Relaxed structures from a DFT study of Zn on Hf's site near the interface of amorphous HfO2 on amorphous InGaZn4O7

They can include metastable forms and reference structures, such as a clean host or a free molecule. Learned potentials proposed many of the starting structures, and made any amorphous part.

A periodic cell (Ga11Hf39In11O157Zn45, charge -2), relaxed in r2SCAN:
263
Lattice="11 0 0 0 11 0 0 0 26.5684" pbc="T T T"
O 4.389 8.62 0.155
O 10.96 7.109 0.555
O 2.953 6.483 0.679
In 1.451 2.507 0.846
O 6.778 8.949 0.909
O 9.717 9.482 0.874
Zn 0.153 10.77 1.05
Zn 7.346 7.084 1.105
O 6.174 5.527 1.327
Zn 5.909 1.775 1.422
O 1.299 4.471 1.472
Zn 2.862 8.357 1.471
O 1.861 9.953 1.486
O 5.175 10.963 1.522
In 7.991 10.485 1.599
O 10.847 1.56 2.029
Zn 4.428 6.002 1.976
Zn 3.329 0.051 2.14
Zn 10.144 7.907 2.173
O 7.795 1.416 2.33
O 2.621 1.845 2.47
Zn 5.545 9.114 2.497
O 5.395 3.215 2.58
O 8.891 4.101 2.687
Zn 6.916 4.342 2.708
Ga 9.292 2.338 2.796
O 8.416 7.227 2.772
O 4.245 7.782 2.889
Zn 1.472 5.159 3.218
O 3.455 5.396 3.611
O 0.108 6.482 3.632
O 7.043 9.931 3.58
Zn 0.984 1.818 3.709
In 3.737 3.189 3.745
O 10.252 9.159 3.897
O 3.983 10.568 3.994
In 9.023 5.705 4.124
Zn 5.784 0.215 4.376
O 1.715 3.509 4.43
O 9.958 1.851 4.528
Zn 8.214 8.734 4.549
O 7.076 4.853 4.632
Ga 3.617 7.019 4.616
O 2.185 8.333 4.553
Ga 0.396 7.933 4.739
Zn 10.149 10.914 4.753
O 5.031 2.035 5.032
O 1.256 0.264 5.063
Ga 2.739 10.012 5.157
Zn 6.379 3.324 5.491
O 8.25 7.173 5.669
O 5.049 7.35 5.72
O 10.032 4.941 5.848
Zn 1.035 4.69 5.904
Zn 9.561 3.047 6.122
Zn 6.513 6.107 6.117
O 8.869 10.303 6.085
O 2.391 6.08 6.244
O 6.012 10.812 6.365
O 0.066 7.871 6.532
Ga 1.171 1.345 6.61
O 7.77 2.379 6.72
Zn 4.694 1.273 6.779
Zn 5.359 8.955 6.766
Ga 7.696 0.454 6.939
O 0.482 3.006 6.894
O 5.319 4.458 6.871
O 3.311 9.441 6.854
O 2.847 1.071 7.302
In 9.437 6.558 7.333
Zn 10.279 9.532 7.387
Zn 3.699 5.287 7.49
Zn 2.002 7.663 7.506
O 10.957 0.385 7.611
O 7.58 5.513 7.963
In 6.535 3.637 8.442
O 6.335 8.327 8.364
Ga 2.658 10.445 8.427
O 5.197 1.986 8.52
O 1.315 9.156 8.626
O 7.677 0.26 8.744
Zn 0.625 3.85 8.706
O 10.606 5.489 8.716
O 9.386 8.357 8.723
O 2.588 4.136 8.862
O 3.465 6.916 8.851
Zn 3.286 2.346 9.236
Ga 0.171 0.918 9.381
Zn 4.631 8.375 9.498
In 6.732 6.451 9.628
O 4.131 10.241 9.581
Zn 5.636 0.546 9.744
O 1.989 0.786 9.701
O 10.603 2.587 9.764
In 7.722 9.355 9.796
O 5.322 4.88 9.999
In 10.969 8.893 10.285
O 10.052 10.835 10.299
Zn 8.252 1.351 10.4
O 7.335 3.111 10.414
In 3.267 5.492 10.438
Ga 10.283 5.835 10.474
O 8.429 6.079 10.89
O 0.594 7.012 10.932
O 6.066 7.992 10.877
O 4.034 2.078 11.054
O 6.9 10.982 11.102
Zn 5.535 3.333 11.382
O 8.959 8.836 11.489
In 3.054 0.048 11.592
O 1.552 9.589 11.636
Zn 10.842 2.571 11.746
Zn 8.42 4.224 11.654
O 10.426 4.485 11.748
O 2.27 4.585 12.06
O 3.755 6.827 12.105
Zn 2.093 7.849 12.066
Zn 9.469 10.63 12.189
O 9.103 1.619 12.254
O 1.195 1.43 12.463
Zn 2.695 2.684 12.542
Zn 8.263 7.375 12.541
O 4.603 9.76 12.473
Ga 5.132 7.995 12.589
Zn 6.238 10.823 12.926
Zn 0.63 5.352 13.123
O 5.169 4.05 13.15
O 6.507 7.052 13.444
O 3.773 0.951 13.492
O 8.194 4.118 13.585
Zn 3.496 5.133 13.6
O 6.504 1.649 13.74
O 1.364 7.16 13.705
Ga 8.242 2.274 13.807
O 9.52 6.71 13.883
O 10.197 10.047 13.859
Zn 0.864 0.259 13.983
Zn 6.492 5.088 14.042
Zn 10.741 8.187 14.214
O 7.103 9.627 14.261
O 2.976 3.28 14.422
Zn 4.031 10.333 14.615
Hf 4.77 2.3 14.693
O 0.025 4.339 14.709
O 4.488 8.337 14.699
O 2.088 9.885 14.89
O 9.21 1.48 15.134
Hf 9.372 5.279 15.333
Hf 2.505 7.845 15.347
Hf 8.686 10.359 15.335
Zn 1.265 2.989 15.357
O 3.146 5.922 15.374
Hf 6.491 7.868 15.517
O 7.292 5.935 15.644
O 0.938 1.124 15.733
O 5.222 3.876 15.994
O 4.762 0.774 16.073
O 0.589 7.922 16.078
O 8.425 8.398 16.119
O 8.276 3.807 16.248
O 7.546 0.459 16.602
O 10.242 10.053 16.559
Hf 1.272 10.465 16.869
Hf 3.541 4.838 17.038
O 5.331 6.572 17.003
O 5.849 9.123 17.006
O 2.04 3.544 17.084
Hf 8.804 2.082 17.163
O 9.809 6.075 17.16
O 2.858 8.809 17.162
Hf 6.667 4.715 17.374
Hf 10.082 8.097 17.403
Hf 5.838 0.097 17.675
O 10.283 3.553 18.104
O 1.986 0.769 18.162
Hf 4.435 7.973 18.167
O 10.165 1.048 18.299
O 7.285 2.826 18.294
O 3.017 6.26 18.409
Hf 0.979 2.411 18.535
O 4.923 4.268 18.503
O 0.316 9.429 18.61
O 7.68 5.84 18.775
O 8.765 8.67 18.925
O 4.689 9.908 18.962
O 7.458 0.236 19.06
O 5.106 1.513 19.24
Hf 9.579 5.148 19.197
O 0.317 6.863 19.374
O 2.269 3.77 19.557
Hf 9.358 10.626 19.553
O 5.614 7.452 19.821
Hf 4.201 3.247 20.09
Hf 1.854 5.688 20.155
Hf 7.201 1.978 20.286
Hf 7.651 7.69 20.279
Hf 1.041 8.771 20.345
O 8.628 3.644 20.381
O 0.593 1.989 20.538
O 2.379 10.315 20.571
Hf 4.347 10.966 20.579
O 2.714 7.607 20.72
O 10.906 4.699 20.78
O 8.966 1.122 20.85
O 8.968 6.421 20.961
O 5.91 3.401 21.137
O 10.858 10.331 21.05
O 3.347 1.66 21.219
O 3.678 5.13 21.237
O 8.336 9.511 21.307
O 6.158 0.521 21.455
Hf 9.986 2.745 21.573
Hf 4.689 7.316 21.659
Hf 1.574 0.727 21.826
O 4.709 9.424 21.889
O 10.959 7.979 22.068
O 6.701 7.96 22.159
O 1.417 5.918 22.343
Hf 10.219 5.896 22.483
O 7.899 2.525 22.708
O 5.784 5.865 22.696
Hf 6.59 10.018 22.701
Hf 9.88 9.852 22.843
O 10.838 1.149 22.958
O 1.783 3.274 22.976
Hf 6.568 4.04 22.987
O 1.625 9.734 23.019
O 10.329 3.926 23.223
Hf 3.006 4.699 23.16
O 3.596 7.262 23.384
Hf 1.57 7.721 23.429
O 8.301 5.463 23.466
O 8.279 10.858 23.581
O 4.649 3.471 23.651
O 2.344 1 23.799
O 8.85 8.23 23.776
Hf 7.108 7.058 24.093
O 5.728 0.586 24.254
Hf 0.559 2.472 24.473
O -0.001 6.721 24.485
O 6.062 8.874 24.515
Hf 7.778 1.488 24.666
O 10.765 9.676 24.751
Hf 4.059 1.872 24.854
Zn 9.151 4.123 24.909
O 2.504 5.646 24.895
O 7.188 3.559 24.999
Hf 1.828 10.426 25.008
O 9.558 2.084 25.129
O 5.605 6.115 25.289
O 2.153 8.404 25.27
Hf 3.917 7.163 25.49
O 2.402 2.896 25.603
Hf 9.863 8.08 25.636
O 3.66 0.011 25.765
O 10.996 4.1 25.754
O 8.2 6.985 25.914
O 0.814 0.873 26.066
Hf 5.564 10.177 26.061
O 7.289 0.381 26.338
Zn 5.903 4.384 26.272
O 5.1 2.59 26.388
Hf 1.103 5.641 26.402

A periodic cell (Ga11Hf39In11O157Zn45, charge -1, net moment 1 μB), relaxed in r2SCAN:
263
Lattice="11 0 0 0 11 0 0 0 26.5684" pbc="T T T"
O 4.377 8.614 0.159
O 10.954 7.105 0.549
O 2.942 6.478 0.679
In 1.452 2.494 0.839
O 6.773 8.951 0.907
O 9.717 9.479 0.861
Zn 0.164 10.759 1.045
Zn 7.342 7.089 1.105
O 6.175 5.53 1.325
Zn 5.907 1.774 1.416
O 1.288 4.458 1.471
Zn 2.854 8.351 1.479
O 1.849 9.939 1.541
O 5.165 10.963 1.522
In 7.992 10.49 1.581
O 10.851 1.551 2.023
Zn 4.426 6.002 1.972
Zn 3.324 0.045 2.152
Zn 10.159 7.91 2.169
O 7.797 1.418 2.32
O 2.621 1.844 2.468
Zn 5.54 9.119 2.495
O 5.403 3.215 2.58
O 8.899 4.102 2.678
Zn 6.924 4.344 2.7
Ga 9.297 2.337 2.78
O 8.423 7.235 2.777
O 4.249 7.779 2.888
Zn 1.472 5.152 3.216
O 3.454 5.394 3.609
O 0.114 6.482 3.641
O 7.049 9.933 3.572
Zn 0.986 1.816 3.709
In 3.737 3.189 3.735
O 10.258 9.152 3.899
O 3.99 10.565 4.004
In 9.043 5.695 4.119
Zn 5.791 0.219 4.368
O 1.719 3.503 4.435
O 9.959 1.853 4.517
Zn 8.213 8.684 4.472
O 7.092 4.857 4.625
Ga 3.623 7.018 4.609
O 2.192 8.326 4.558
Zn 10.146 10.914 4.723
Ga 0.404 7.932 4.752
O 5.034 2.037 5.027
O 1.261 0.266 5.075
Ga 2.738 10.008 5.155
Zn 6.373 3.335 5.473
O 8.277 7.175 5.665
O 5.055 7.348 5.715
Zn 1.05 4.67 5.914
O 10.05 4.939 5.855
Zn 9.565 3.046 6.108
Zn 6.532 6.115 6.104
O 8.889 10.345 6.091
O 2.388 6.073 6.256
O 6.013 10.819 6.365
Ga 1.178 1.328 6.628
O 0.09 7.902 6.556
O 7.771 2.39 6.723
Zn 5.367 8.96 6.739
Zn 4.688 1.28 6.769
Ga 7.694 0.469 6.925
O 0.469 2.98 6.909
O 5.339 4.465 6.869
O 3.303 9.45 6.86
O 2.857 1.091 7.343
In 9.468 6.552 7.326
Zn 10.227 9.541 7.367
Zn 3.71 5.28 7.478
Zn 2.004 7.65 7.533
O 0.053 0.312 7.677
O 7.617 5.5 7.947
O 6.352 8.32 8.334
In 6.567 3.625 8.418
Ga 2.678 10.438 8.436
O 5.223 1.984 8.514
O 7.692 0.253 8.738
Zn 0.625 3.839 8.717
O 10.65 5.51 8.729
O 9.401 8.361 8.729
O 3.497 6.889 8.843
O 1.424 9.094 8.77
O 2.593 4.125 8.868
Zn 3.316 2.343 9.222
Ga 0.222 0.902 9.433
Zn 4.648 8.355 9.454
In 6.752 6.426 9.597
O 4.196 10.244 9.562
Zn 5.745 0.517 9.661
O 2.038 0.759 9.756
O 10.615 2.564 9.787
In 7.719 9.328 9.781
O 5.345 4.867 9.996
In 10.952 8.91 10.303
Zn 8.305 1.37 10.383
O 7.365 3.111 10.4
In 3.294 5.474 10.433
O 10.081 10.838 10.352
Ga 10.294 5.851 10.48
O 6.096 7.966 10.84
O 8.437 6.072 10.885
O 0.571 7.057 10.992
O 4.044 2.11 11.059
O 6.956 10.982 11.111
Zn 5.567 3.336 11.367
In 3.234 0.041 11.528
O 8.939 8.816 11.482
Zn 8.433 4.221 11.657
O 10.44 4.495 11.744
Zn 10.83 2.573 11.785
O 1.574 9.692 11.826
O 2.287 4.595 12.071
O 3.743 6.857 12.072
Zn 2.09 7.871 12.071
Zn 9.297 10.617 12.196
O 9.097 1.617 12.275
O 4.67 9.734 12.421
Zn 2.705 2.664 12.524
Zn 8.249 7.349 12.531
Ga 5.159 7.979 12.525
O 1.167 1.496 12.573
Zn 6.241 10.842 12.934
O 5.187 4.045 13.144
Zn 0.646 5.362 13.111
O 3.864 0.915 13.47
O 6.483 7.053 13.453
Zn 0.974 10.823 13.488
O 8.208 4.12 13.591
Zn 3.509 5.102 13.601
O 1.351 7.198 13.721
O 6.552 1.647 13.786
Ga 8.285 2.28 13.844
O 10.164 10.004 13.828
O 9.501 6.684 13.877
Zn 6.493 5.077 14.072
Zn 10.689 8.148 14.258
O 7.106 9.631 14.264
O 2.991 3.235 14.409
Hf 4.807 2.311 14.694
O 0.038 4.335 14.689
O 4.451 8.407 14.717
Zn 4.037 10.38 14.697
O 2.031 10.007 14.938
O 9.28 1.477 15.161
Zn 1.297 3.026 15.34
Hf 9.367 5.252 15.321
O 3.147 5.938 15.348
Hf 2.529 7.847 15.322
Hf 8.688 10.374 15.331
Hf 6.494 7.883 15.514
O 7.303 5.946 15.653
O 5.239 3.903 15.974
O 4.76 0.8 16.086
O 0.606 8.015 16.098
O 8.432 8.405 16.11
O 8.273 3.787 16.24
O 0.878 1.361 16.33
O 7.544 0.476 16.592
O 10.227 10.079 16.569
Hf 1.236 10.341 16.892
O 5.317 6.591 16.982
O 5.861 9.138 17.003
O 2.061 3.627 17.067
Hf 3.568 4.891 17.053
O 9.827 6.075 17.132
O 2.864 8.819 17.139
Hf 8.803 2.069 17.189
Hf 6.681 4.705 17.379
Hf 10.058 8.077 17.413
Hf 5.84 0.114 17.689
O 2.087 0.724 18.11
O 10.288 3.563 18.092
Hf 4.446 7.987 18.166
O 7.284 2.835 18.301
O 10.123 1.046 18.365
Hf 0.956 2.414 18.428
O 3.024 6.297 18.421
O 4.931 4.277 18.497
O 0.344 9.394 18.596
O 7.691 5.849 18.758
O 8.766 8.666 18.926
O 4.69 9.917 18.956
O 7.44 0.252 19.067
O 5.095 1.521 19.236
Hf 9.582 5.156 19.207
O 0.291 6.847 19.366
O 2.252 3.766 19.52
Hf 9.32 10.629 19.584
O 5.607 7.453 19.818
Hf 4.182 3.253 20.083
Hf 1.834 5.67 20.162
Hf 7.191 1.994 20.317
Hf 7.641 7.691 20.292
O 8.639 3.639 20.371
Hf 1.031 8.76 20.363
O 0.599 1.973 20.473
O 2.36 10.337 20.507
Hf 4.342 10.972 20.577
O 10.909 4.693 20.776
O 2.685 7.604 20.75
O 8.946 1.117 20.885
O 8.953 6.41 20.965
O 10.844 10.322 21.044
O 5.892 3.417 21.131
O 3.341 1.664 21.206
O 3.653 5.117 21.231
O 8.316 9.506 21.301
O 6.142 0.523 21.458
Hf 10.017 2.738 21.544
Hf 4.676 7.315 21.663
Hf 1.565 0.734 21.798
O 4.685 9.425 21.884
O 10.94 7.968 22.063
O 6.683 7.966 22.163
O 1.4 5.905 22.344
Hf 10.2 5.889 22.498
O 7.852 2.52 22.695
O 5.772 5.867 22.685
Hf 6.561 10.022 22.716
Hf 9.861 9.844 22.839
O 10.838 1.155 22.931
O 1.759 3.265 22.953
Hf 6.547 4.042 22.996
O 1.633 9.723 22.973
O 10.307 3.915 23.207
Hf 2.984 4.688 23.161
O 3.586 7.246 23.383
Hf 1.562 7.714 23.417
O 8.285 5.46 23.474
O 4.631 3.466 23.647
O 8.264 10.851 23.576
O 2.345 0.995 23.773
O 8.838 8.226 23.771
Hf 7.094 7.058 24.097
O 5.712 0.573 24.247
Hf 0.545 2.467 24.464
O 10.986 6.716 24.477
O 6.042 8.869 24.518
Hf 7.763 1.487 24.656
O 10.769 9.666 24.723
Hf 4.048 1.866 24.852
Zn 9.137 4.115 24.908
O 2.489 5.639 24.896
O 7.178 3.553 25.002
Hf 1.824 10.425 24.972
O 9.549 2.071 25.11
O 5.593 6.108 25.284
O 2.151 8.408 25.253
Hf 3.904 7.158 25.492
O 2.386 2.892 25.587
Hf 9.857 8.078 25.631
O 10.981 4.094 25.741
O 3.643 0.007 25.762
O 8.192 6.991 25.913
O 0.812 0.857 26.051
Hf 5.548 10.173 26.066
O 7.272 0.384 26.33
Zn 5.894 4.381 26.277
O 5.084 2.588 26.386
Hf 1.092 5.628 26.404

A periodic cell (Ga11Hf39In11O157Zn45, charge +1, net moment 1 μB), relaxed in r2SCAN:
263
Lattice="11 0 0 0 11 0 0 0 26.5684" pbc="T T T"
O 4.389 8.612 0.144
O 10.95 7.105 0.558
O 2.943 6.488 0.682
In 1.416 2.519 0.838
O 6.751 8.962 0.939
O 9.71 9.476 0.876
Zn 0.129 10.784 1.032
Zn 7.343 7.113 1.131
O 6.166 5.562 1.336
O 1.873 9.979 1.347
Zn 5.935 1.779 1.437
O 1.285 4.479 1.48
Zn 2.858 8.372 1.473
O 5.163 10.995 1.496
In 7.993 10.48 1.615
O 10.821 1.563 2.01
Zn 4.413 6.017 1.993
Zn 3.31 0.072 2.103
Zn 10.152 7.908 2.187
O 7.776 1.427 2.314
O 2.595 1.855 2.456
O 5.346 3.253 2.505
Zn 5.518 9.139 2.527
O 8.862 4.116 2.684
Zn 6.888 4.357 2.717
Ga 9.272 2.356 2.783
O 8.41 7.255 2.794
O 4.219 7.799 2.889
Zn 1.454 5.172 3.228
O 3.441 5.408 3.62
O 0.092 6.498 3.646
O 7.03 9.951 3.586
Zn 0.964 1.837 3.7
In 3.712 3.203 3.725
O 10.247 9.17 3.903
O 3.974 10.575 3.957
In 9.013 5.711 4.13
Zn 5.767 0.236 4.372
O 1.699 3.518 4.436
O 9.943 1.869 4.511
Zn 8.2 8.715 4.508
O 7.05 4.881 4.625
Ga 3.597 7.034 4.624
O 2.17 8.349 4.551
Zn 10.138 10.933 4.724
Ga 0.385 7.946 4.76
O 5.03 2.066 4.998
O 1.256 0.289 5.053
Ga 2.731 10.03 5.132
Zn 6.363 3.358 5.5
O 8.243 7.188 5.681
O 5.03 7.375 5.727
Zn 1.024 4.69 5.913
O 10.022 4.955 5.861
Zn 9.549 3.06 6.107
Zn 6.5 6.138 6.117
O 8.857 10.354 6.073
O 2.368 6.096 6.254
O 5.988 10.845 6.369
Ga 1.17 1.355 6.602
O 0.065 7.909 6.561
O 7.755 2.413 6.721
Zn 4.68 1.325 6.754
Zn 5.352 8.981 6.755
O 3.295 9.486 6.843
Ga 7.676 0.494 6.913
O 0.453 2.998 6.909
O 5.316 4.486 6.884
O 2.849 1.129 7.322
In 9.431 6.562 7.337
Zn 10.197 9.551 7.343
Zn 3.685 5.304 7.478
Zn 1.977 7.666 7.527
O 0.039 0.319 7.635
O 7.571 5.548 7.996
In 6.547 3.67 8.441
O 6.324 8.351 8.379
Ga 2.661 10.466 8.401
O 5.205 2.019 8.512
O 7.683 0.279 8.725
Zn 0.589 3.852 8.716
O 10.618 5.523 8.735
O 9.384 8.381 8.724
O 1.425 9.113 8.76
O 2.56 4.154 8.886
O 3.477 6.913 8.852
Zn 3.297 2.373 9.193
Ga 0.182 0.913 9.385
Zn 4.611 8.385 9.476
Zn 5.737 0.536 9.627
O 4.162 10.278 9.574
O 2 0.794 9.711
In 6.708 6.479 9.659
O 10.556 2.565 9.767
In 7.719 9.36 9.779
O 5.321 4.898 10.044
In 10.944 8.909 10.268
O 10.073 10.836 10.329
Zn 8.301 1.39 10.365
O 7.337 3.121 10.419
In 3.27 5.509 10.433
Ga 10.272 5.863 10.484
O 8.416 6.09 10.909
O 6.016 8.044 10.905
O 0.561 7.063 10.986
O 6.938 0.001 11.081
O 4.01 2.121 11.056
Zn 5.543 3.343 11.377
In 3.165 0.074 11.455
O 8.929 8.831 11.484
Zn 8.428 4.226 11.648
O 10.442 4.492 11.734
Zn 10.818 2.561 11.755
O 1.569 9.694 11.814
O 2.306 4.612 12.109
O 3.735 6.887 12.116
Zn 2.055 7.872 12.074
Zn 9.352 10.617 12.188
O 9.096 1.602 12.267
O 1.175 1.476 12.517
Zn 2.681 2.699 12.474
Zn 8.255 7.372 12.545
Ga 5.118 8.052 12.622
O 4.624 9.888 12.557
Zn 6.356 10.826 12.91
Zn 0.622 5.354 13.116
O 5.174 4.043 13.183
O 3.751 1.005 13.493
O 6.493 7.059 13.456
Zn 0.99 10.817 13.486
O 8.212 4.106 13.585
Zn 3.56 5.186 13.554
O 1.347 7.174 13.725
O 6.553 1.635 13.771
Ga 8.301 2.269 13.834
O 10.187 9.993 13.833
O 9.51 6.665 13.88
Zn 6.526 5.103 14.025
Zn 10.691 8.133 14.263
O 7.128 9.611 14.259
O 2.984 3.057 14.404
Hf 4.883 2.331 14.743
O 0.043 4.299 14.686
O 4.468 8.347 14.659
Zn 4.05 10.35 14.676
O 2.062 9.976 14.917
O 9.289 1.461 15.152
Hf 9.379 5.231 15.324
O 3.143 5.87 15.336
Hf 2.535 7.801 15.317
Hf 8.71 10.354 15.333
Zn 1.275 2.99 15.357
Hf 6.524 7.853 15.519
O 7.311 5.918 15.655
O 4.793 0.736 16.027
O 5.228 3.872 16.007
O 0.627 7.999 16.098
O 8.448 8.381 16.113
O 8.279 3.767 16.238
O 0.874 1.327 16.336
O 7.559 0.459 16.588
O 10.242 10.056 16.575
Hf 1.256 10.309 16.879
O 2.083 3.59 17.049
O 5.318 6.568 16.975
O 5.865 9.116 16.989
Hf 3.569 4.881 17.091
O 9.842 6.052 17.13
O 2.897 8.794 17.108
Hf 8.824 2.05 17.179
Hf 6.7 4.697 17.39
Hf 10.08 8.05 17.421
Hf 5.854 0.085 17.681
O 2.101 0.696 18.102
O 10.306 3.544 18.087
Hf 4.46 7.972 18.164
O 7.294 2.811 18.289
O 10.127 1.029 18.379
Hf 0.964 2.383 18.432
O 3.024 6.298 18.427
O 4.949 4.272 18.513
O 0.383 9.364 18.585
O 7.712 5.834 18.764
O 8.796 8.639 18.939
O 4.7 9.899 18.951
O 7.443 0.217 19.061
O 5.101 1.505 19.223
Hf 9.607 5.133 19.212
O 0.289 6.817 19.364
O 2.268 3.756 19.498
Hf 9.323 10.608 19.595
O 5.626 7.435 19.814
Hf 4.189 3.236 20.088
Hf 1.837 5.651 20.175
Hf 7.2 1.975 20.281
Hf 7.662 7.658 20.295
O 8.649 3.615 20.366
Hf 1.046 8.744 20.357
O 0.613 1.958 20.479
O 2.376 10.313 20.521
Hf 4.357 10.957 20.574
O 10.926 4.672 20.781
O 2.691 7.587 20.766
O 8.94 1.102 20.893
O 8.949 6.368 21.006
O 10.858 10.308 21.045
O 5.912 3.386 21.13
O 3.352 1.645 21.211
O 3.67 5.101 21.225
O 8.331 9.487 21.306
O 6.158 0.513 21.451
Hf 10.021 2.719 21.55
Hf 4.695 7.304 21.655
Hf 1.572 0.71 21.802
O 4.705 9.409 21.882
O 10.964 7.947 22.056
O 6.699 7.949 22.159
O 1.413 5.885 22.352
Hf 10.227 5.878 22.521
O 7.901 2.525 22.743
O 5.811 5.849 22.669
Hf 6.596 10.001 22.691
Hf 9.902 9.798 22.848
O 10.858 1.161 22.943
O 1.819 3.258 22.993
Hf 6.549 4.016 22.976
O 1.603 9.722 23.005
O 10.351 3.904 23.206
Hf 3.025 4.705 23.17
O 3.606 7.207 23.38
Hf 1.587 7.705 23.413
O 4.657 3.455 23.639
O 8.297 5.388 23.563
O 8.298 10.813 23.582
O 8.883 8.163 23.746
O 2.37 0.967 23.78
Hf 7.11 7.054 24.099
O 5.746 0.585 24.24
Hf 0.591 2.461 24.464
O 0.015 6.705 24.487
O 6.084 8.869 24.508
Hf 7.772 1.425 24.659
Hf 4.04 1.83 24.783
O 10.764 9.662 24.756
Zn 9.158 4.067 24.882
O 2.516 5.615 24.914
O 7.145 3.49 25.043
Hf 1.83 10.408 25.026
O 9.545 2.12 25.125
O 2.168 8.387 25.246
O 5.608 6.098 25.269
Hf 3.913 7.145 25.5
O 2.468 2.849 25.627
Hf 9.864 8.068 25.649
O 3.678 0.013 25.746
O 0.038 4.069 25.742
O 8.175 7.024 25.926
O 0.795 0.883 26.025
Hf 5.572 10.158 26.072
O 7.312 0.344 26.328
O 5.215 2.612 26.342
Zn 5.925 4.44 26.302
Hf 1.107 5.643 26.412
